Relaxed point defects in KTeBiO6 (P312)

Each is one defect in a periodic cell, named by the atoms that it adds and removes. Nearby atoms may have rearranged, and its site needn't be the most stable one. Unless it was free, the lattice is the bulk crystal's, which may come from another functional.

Te in place of one O atom (Bi8K8O47Te9, charge +4), loosely relaxed in r2SCAN:
72
Lattice="-5.4116 -9.3732 0 -10.8233 0 0 0 0 -11.8773" pbc="T T T"
K -10.739 -0.486 -11.869
K -8.695 -4.413 -11.813
Te -5.44 -6.118 -11.721
O -3.445 -2.73 -10.383
O -6.687 -1.51 -10.267
O -4.072 -6.358 -10.206
O -11.538 -7.27 -10.084
O -6.414 -7.195 -10.12
O -9.245 -2.547 -10.087
O -3.39 -0.039 -10.066
O -14.208 -9.286 -10.026
O -11.234 -4.562 -9.987
O -1.093 -1.446 -9.806
O -9.058 -6.186 -9.695
Bi -5.515 -3.188 -9.547
Bi -13.213 -7.841 -8.973
Te -2.826 -1.629 -8.993
Te -8.08 -1.501 -8.974
Te -10.787 -5.974 -8.794
Bi -8.411 -7.918 -8.705
Bi -10.825 -2.88 -8.715
Te -5.374 -6.565 -8.584
O -7.213 -2.917 -8.11
O -4.493 -1.958 -8.134
O -12.537 -6.177 -7.926
O -5.038 -4.927 -7.915
O -7.253 -0.112 -7.873
O -15.035 -7.714 -7.766
O -1.9 -2.866 -7.799
O -9.573 -1.546 -7.696
O -10.123 -7.395 -7.635
O -10.267 -4.61 -7.564
O -2.447 -0.232 -7.622
O -6.895 -6.942 -7.548
K -7.946 -4.561 -6.038
K -2.866 -4.622 -5.968
K -5.259 -0.302 -6.029
K -5.521 -9.358 -5.903
O -11.482 -4.913 -4.204
O -9.073 -2.849 -4.212
O -1.201 -1.727 -4.182
O -11.607 -7.649 -4.066
O -3.688 -2.835 -4.054
O -6.591 -1.708 -4.057
O -9.121 -6.378 -4.002
O -5.962 -4.796 -3.961
O -8.844 -0.119 -3.996
O -3.361 -0.093 -4.03
O -6.274 -7.563 -3.812
O -3.796 -6.522 -3.728
Bi -10.886 -3.168 -3.161
Te -10.776 -6.252 -3.001
Te -8.188 -1.663 -2.974
Te -2.701 -1.554 -2.958
Bi -13.314 -7.968 -2.93
Bi -5.418 -3.015 -2.889
Bi -8.151 -7.848 -2.846
Te -5.417 -6.2 -2.842
O -10.309 -4.769 -1.894
O -7.242 -2.967 -1.863
O -1.748 -2.834 -1.907
O -9.736 -1.901 -1.895
O -9.882 -7.46 -1.753
O -12.366 -6.479 -1.842
O -4.255 -1.676 -1.785
O -2.007 -0.13 -1.8
O -7.532 -0.263 -1.743
O -6.937 -6.347 -1.573
O -4.788 -4.789 -1.616
O -4.602 -7.272 -1.14
K -10.791 -9.285 -0.007
K -12.994 -4.562 -0.015

Te in place of one O atom (Bi8K8O47Te9, charge +6), loosely relaxed in r2SCAN:
72
Lattice="-5.4116 -9.3732 0 -10.8233 0 0 0 0 -11.8773" pbc="T T T"
K -5.378 -0.082 -11.854
K -13.083 -4.345 -11.824
O -6.435 -7.133 -10.324
O -3.956 -6.511 -10.249
O -11.604 -7.422 -10.137
O -6.628 -1.867 -10.12
O -8.778 -0.136 -10.09
O -3.329 -0.119 -10.056
O -1.13 -1.804 -9.959
O -9.179 -6.221 -9.91
O -11.396 -4.689 -9.93
O -9.157 -2.829 -9.936
O -3.654 -2.805 -9.909
Bi -13.326 -7.902 -9.084
Bi -8.266 -7.798 -8.925
Te -10.832 -6.147 -8.852
Te -8.163 -1.583 -8.913
Te -5.335 -6.508 -8.845
Bi -5.379 -2.81 -8.757
Te -2.632 -1.491 -8.847
Bi -10.84 -3.081 -8.669
O -4.887 -4.812 -8.247
O -7.342 -9.353 -7.869
O -15.131 -7.678 -7.868
O -12.503 -6.402 -7.893
O -7.298 -0.171 -7.935
O -9.971 -7.501 -7.768
O -6.892 -6.581 -7.803
O -7.187 -2.878 -7.763
O -9.628 -1.658 -7.67
O -4.213 -1.509 -7.682
O -10.29 -4.797 -7.579
O -1.801 -2.714 -7.609
K -10.895 -9.25 -5.883
K -5.406 -9.342 -5.874
K -13.512 -4.747 -5.932
K -8.162 -4.742 -5.909
O -9.064 -2.834 -4.157
O -1.161 -1.679 -4.158
O -11.507 -4.851 -4.114
O -5.957 -4.737 -4.147
O -3.611 -2.861 -4.096
O -6.604 -1.634 -4.083
O -6.488 -7.504 -3.961
O -3.841 -6.632 -3.952
O -3.431 -0.103 -4.049
O -11.707 -7.572 -3.947
O -9.231 -6.309 -3.889
O -8.888 -0.11 -3.9
Te -5.448 -6.211 -3.134
Bi -10.864 -3.118 -3.09
Bi -5.394 -2.967 -3.032
Te -2.683 -1.531 -2.988
Bi -8.307 -7.852 -2.855
Te -10.899 -6.195 -2.864
Te -8.16 -1.65 -2.931
Bi -13.41 -7.951 -2.812
O -7.146 -2.985 -1.902
O -1.714 -2.717 -1.855
O -12.531 -6.4 -1.76
O -4.724 -4.889 -1.816
O -10.43 -4.727 -1.762
O -9.659 -1.936 -1.792
O -4.24 -1.713 -1.828
O -2.052 -0.058 -1.817
O -9.979 -7.44 -1.661
O -7.486 -0.269 -1.704
O -6.843 -6.276 -1.618
O -4.612 -7.377 -1.38
Te -5.389 -6.066 -0.233
K -8.602 -4.386 -0.023
K -10.857 -0.477 -0.015

Te in place of one O atom (Bi8K8O47Te9, charge +1, atomic moments summing to 0.9 μB), loosely relaxed in r2SCAN:
72
Lattice="-5.4116 -9.3732 0 -10.8233 0 0 0 0 -11.8773" pbc="T T T"
K -11.063 -9.169 -11.859
K -16.03 -9.176 -11.815
O -2.923 -2.911 -10.287
O -6.378 -1.819 -10.182
O -11.918 -7.105 -10.086
O -11.273 -4.36 -10.077
O -8.869 -2.865 -10.05
O -3.515 -0.288 -10.073
O -6.573 -7.281 -10
O -9.282 -6.117 -10.035
O -8.482 -0.06 -9.908
O -3.978 -6.608 -9.833
Bi -4.941 -3.445 -9.826
O -0.963 -1.168 -9.785
Te -7.965 -4.634 -9.067
Te -10.95 -5.933 -9
Bi -8.457 -7.967 -8.868
Bi -10.701 -2.703 -8.924
Te -2.684 -1.608 -8.926
Te -7.757 -1.502 -8.947
Te -5.439 -6.577 -8.676
Bi -13.358 -7.794 -8.461
O -4.289 -2.267 -8.157
O -5.057 -4.871 -8.055
O -9.618 -4.567 -8.012
O -7.242 -3.176 -7.982
O -10.257 -7.338 -7.879
O -7.328 -6.108 -7.811
O -12.294 -5.641 -7.794
O -9.391 -1.581 -7.795
O -1.573 -2.707 -7.722
O -6.932 -0.4 -7.732
O -2.509 -0.238 -7.567
O -4.882 -7.783 -7.453
K -2.916 -4.444 -5.958
K -5.1 -0.371 -5.928
K -0.214 -0.278 -5.837
K -8.065 -4.605 -5.64
O -11.713 -7.635 -4.213
O -6.32 -7.543 -4.072
O -9.205 -6.465 -4.105
O -3.833 -6.392 -4.136
O -11.477 -4.861 -4.148
O -9.141 -2.886 -4.052
O -6.615 -1.814 -4.059
O -8.848 -0.202 -4.138
O -6.03 -4.804 -4.024
O -3.704 -2.812 -3.974
O -1.222 -1.797 -3.988
O -3.335 -0.16 -3.979
Bi -13.531 -7.877 -3.119
Te -10.827 -6.336 -3.068
Te -8.198 -1.608 -2.95
Bi -8.077 -7.85 -2.917
Te -5.372 -6.263 -2.949
Bi -10.913 -3.198 -2.92
Bi -5.452 -3.124 -2.848
Te -2.748 -1.589 -2.801
O -12.388 -6.548 -1.954
O -9.884 -7.544 -1.857
O -4.41 -7.538 -1.88
O -10.288 -4.901 -1.86
O -7.543 -0.141 -1.889
O -6.934 -6.46 -1.801
O -4.775 -4.828 -1.759
O -7.256 -2.859 -1.784
O -9.751 -1.795 -1.799
O -1.841 -2.929 -1.738
O -4.338 -1.719 -1.694
O -2.041 -0.142 -1.731
K -8.282 -4.758 -0.361
K -13.286 -5.079 -0.001

Te in place of one O atom (Bi8K8O47Te9, charge +5, atomic moments summing to 0.8 μB), loosely relaxed in r2SCAN:
72
Lattice="-5.4116 -9.3732 0 -10.8233 0 0 0 0 -11.8773" pbc="T T T"
K -13.107 -4.323 -11.809
K -5.407 -0.158 -11.823
O -6.398 -7.089 -10.377
O -3.954 -6.52 -10.304
O -11.58 -7.418 -10.153
O -3.28 -0.062 -10.151
O -6.662 -1.846 -10.08
O -8.762 -0.162 -10.107
O -3.612 -2.754 -10.01
O -1.106 -1.77 -9.987
O -9.184 -6.186 -9.896
O -11.413 -4.677 -9.937
O -9.167 -2.849 -9.911
Bi -13.297 -7.952 -9.11
Bi -8.298 -7.799 -8.941
Te -10.853 -6.124 -8.855
Te -8.152 -1.609 -8.881
Te -2.662 -1.483 -8.928
Te -5.295 -6.545 -8.815
Bi -10.861 -3.047 -8.678
Bi -5.377 -2.92 -8.745
O -4.718 -4.986 -8.07
O -15.153 -7.836 -7.952
O -7.342 -9.347 -7.926
O -12.533 -6.414 -7.92
O -7.323 -0.157 -7.903
O -9.992 -7.481 -7.771
O -6.899 -6.594 -7.847
O -4.223 -1.427 -7.798
O -7.28 -2.842 -7.683
O -1.832 -2.697 -7.657
O -9.683 -1.602 -7.698
O -10.343 -4.781 -7.569
K -13.488 -4.735 -5.955
K -10.868 -9.284 -5.908
K -5.441 -9.341 -5.885
K -8.176 -4.753 -5.932
O -9.065 -2.83 -4.164
O -1.162 -1.686 -4.16
O -11.49 -4.866 -4.114
O -5.999 -4.754 -4.125
O -3.628 -2.845 -4.115
O -6.602 -1.625 -4.08
O -3.412 -0.084 -4.032
O -11.704 -7.581 -3.94
O -6.46 -7.511 -3.892
O -3.858 -6.612 -3.906
O -9.213 -6.336 -3.875
O -8.884 -0.095 -3.907
Te -5.456 -6.186 -3.057
Bi -10.86 -3.126 -3.093
Bi -5.403 -2.983 -3.033
Te -2.691 -1.538 -2.996
Te -10.879 -6.209 -2.86
Te -8.164 -1.637 -2.94
Bi -13.416 -7.931 -2.805
Bi -8.278 -7.856 -2.804
O -7.161 -2.965 -1.907
O -1.733 -2.756 -1.884
O -12.509 -6.388 -1.756
O -4.729 -4.832 -1.832
O -10.388 -4.734 -1.775
O -9.674 -1.917 -1.808
O -4.247 -1.715 -1.841
O -2.041 -0.094 -1.799
O -7.505 -0.255 -1.703
O -9.977 -7.459 -1.645
O -6.842 -6.287 -1.557
O -4.589 -7.321 -1.308
Te -5.369 -6.057 -0.108
K -8.578 -4.354 -0.002
K -10.829 -0.441 -0.005

Te in place of one K atom (Bi8K7O48Te9, charge +3), loosely relaxed in r2SCAN:
72
Lattice="-5.4116 -9.3732 0 -10.8233 0 0 0 0 -11.8773" pbc="T T T"
Te -15.943 -8.946 -11.687
O -14.419 -9.212 -10.538
O -6.066 -7.67 -10.414
O -11.634 -7.568 -10.162
O -3.716 -6.298 -10.232
O -6.007 -4.812 -10.204
O -9.14 -2.809 -10.197
O -3.643 -2.817 -10.154
O -6.638 -1.788 -10.174
O -3.296 -0.143 -10.181
O -9.174 -6.432 -10.141
O -11.43 -4.856 -10.133
O -1.112 -1.716 -10.107
Bi -13.444 -7.742 -9.156
Bi -8.115 -7.878 -9.054
Te -5.28 -6.214 -9.128
Te -10.747 -6.262 -8.994
Bi -10.89 -3.166 -8.995
Bi -5.389 -3.125 -9.026
Te -8.151 -1.732 -9.002
Te -2.706 -1.578 -9.001
O -7.571 -0.145 -8.153
O -4.413 -7.566 -8.061
O -6.882 -6.499 -8.122
O -9.828 -7.544 -7.881
O -12.344 -6.451 -7.91
O -10.119 -4.801 -7.891
O -4.722 -4.822 -7.933
O -7.194 -2.927 -7.889
O -1.835 -2.886 -7.877
O -9.713 -1.738 -7.907
O -4.315 -1.679 -7.915
O -2.023 -0.126 -7.903
K -16.205 -9.358 -5.891
K -10.868 -9.315 -5.907
K -13.522 -4.765 -5.882
K -8.177 -4.703 -5.896
O -9.262 -6.412 -3.993
O -11.491 -4.793 -4.001
O -6.111 -4.784 -4.006
O -3.641 -2.896 -4.011
O -9.065 -2.805 -3.987
O -6.576 -1.671 -3.98
O -1.135 -1.726 -4.036
O -3.395 -0.158 -4.025
O -11.817 -7.516 -3.936
O -6.373 -7.529 -3.923
O -8.798 -0.057 -3.859
O -3.926 -6.526 -3.616
Bi -8.213 -7.868 -2.872
Te -10.845 -6.217 -2.876
Bi -10.837 -3.104 -2.874
Bi -5.421 -3.073 -2.892
Te -2.698 -1.584 -2.913
Te -5.603 -6.165 -2.823
Te -8.135 -1.574 -2.83
Bi -13.465 -7.87 -2.659
O -10.201 -4.785 -1.754
O -7.196 -2.876 -1.763
O -1.777 -2.831 -1.773
O -4.254 -1.744 -1.763
O -2.053 -0.123 -1.777
O -9.949 -7.516 -1.742
O -12.399 -6.382 -1.671
O -4.91 -4.808 -1.681
O -9.709 -1.696 -1.696
O -7.04 -6.512 -1.639
O -7.446 -0.198 -1.622
O -15.25 -7.757 -1.112
K -2.683 -4.556 -0.064
K -8.156 -4.653 -0.028
K -5.325 -0.071 -0.015

Te in place of one Bi atom (Bi7K8O48Te9, charge +1), loosely relaxed in r2SCAN:
72
Lattice="-5.4116 -9.3732 0 -10.8233 0 0 0 0 -11.8773" pbc="T T T"
O -5.99 -4.838 -10.052
O -14.145 -9.327 -9.983
O -11.908 -7.595 -9.985
O -6.291 -7.55 -10.022
O -14.527 -6.525 -9.985
O -9.307 -6.455 -10.049
O -11.504 -4.84 -10.026
O -9.051 -2.776 -10.046
O -3.638 -2.847 -10.036
O -6.552 -1.682 -10.025
O -1.13 -1.734 -10.037
O -3.346 -0.117 -10.039
Te -13.525 -7.814 -8.913
Bi -8.118 -7.819 -8.912
Te -10.865 -6.273 -8.912
Te -5.369 -6.275 -8.913
Bi -10.827 -3.126 -8.911
Bi -5.409 -3.127 -8.91
Te -2.705 -1.564 -8.911
Te -8.112 -1.519 -8.91
O -12.906 -9.324 -7.841
O -15.144 -7.595 -7.842
O -9.944 -7.546 -7.8
O -12.531 -6.519 -7.842
O -6.924 -6.459 -7.774
O -10.244 -4.837 -7.771
O -4.725 -4.843 -7.8
O -7.18 -2.774 -7.768
O -1.77 -2.842 -7.782
O -9.678 -1.677 -7.801
O -4.281 -1.735 -7.785
O -2.065 -0.116 -7.783
K -5.418 -9.37 -5.889
K -13.521 -4.683 -5.889
K -8.118 -4.69 -5.892
K -5.412 -0.01 -5.89
O -11.754 -7.525 -4.104
O -6.341 -7.526 -4.101
O -9.254 -6.417 -4.099
O -3.842 -6.418 -4.104
O -11.463 -4.806 -4.102
O -6.052 -4.806 -4.1
O -9.047 -2.839 -4.1
O -3.636 -2.84 -4.101
O -6.548 -1.73 -4.102
O -1.135 -1.73 -4.102
O -8.755 -0.119 -4.105
O -3.347 -0.119 -4.102
Bi -13.529 -7.811 -2.971
Bi -8.117 -7.813 -2.973
Te -5.411 -6.251 -2.972
Te -10.826 -6.25 -2.972
Bi -10.824 -3.125 -2.973
Bi -5.412 -3.124 -2.973
Te -8.117 -1.561 -2.972
Te -2.706 -1.563 -2.973
O -9.892 -7.524 -1.843
O -4.48 -7.524 -1.838
O -12.394 -6.418 -1.839
O -6.983 -6.416 -1.844
O -10.183 -4.805 -1.844
O -4.773 -4.806 -1.844
O -7.187 -2.838 -1.843
O -1.776 -2.839 -1.844
O -9.688 -1.73 -1.844
O -4.277 -1.729 -1.845
O -7.479 -0.119 -1.839
O -2.065 -0.119 -1.845
K -10.815 -9.371 -0.057
K -8.118 -4.686 -0.051
K -2.715 -4.683 -0.056
K -10.825 -0.01 -0.056
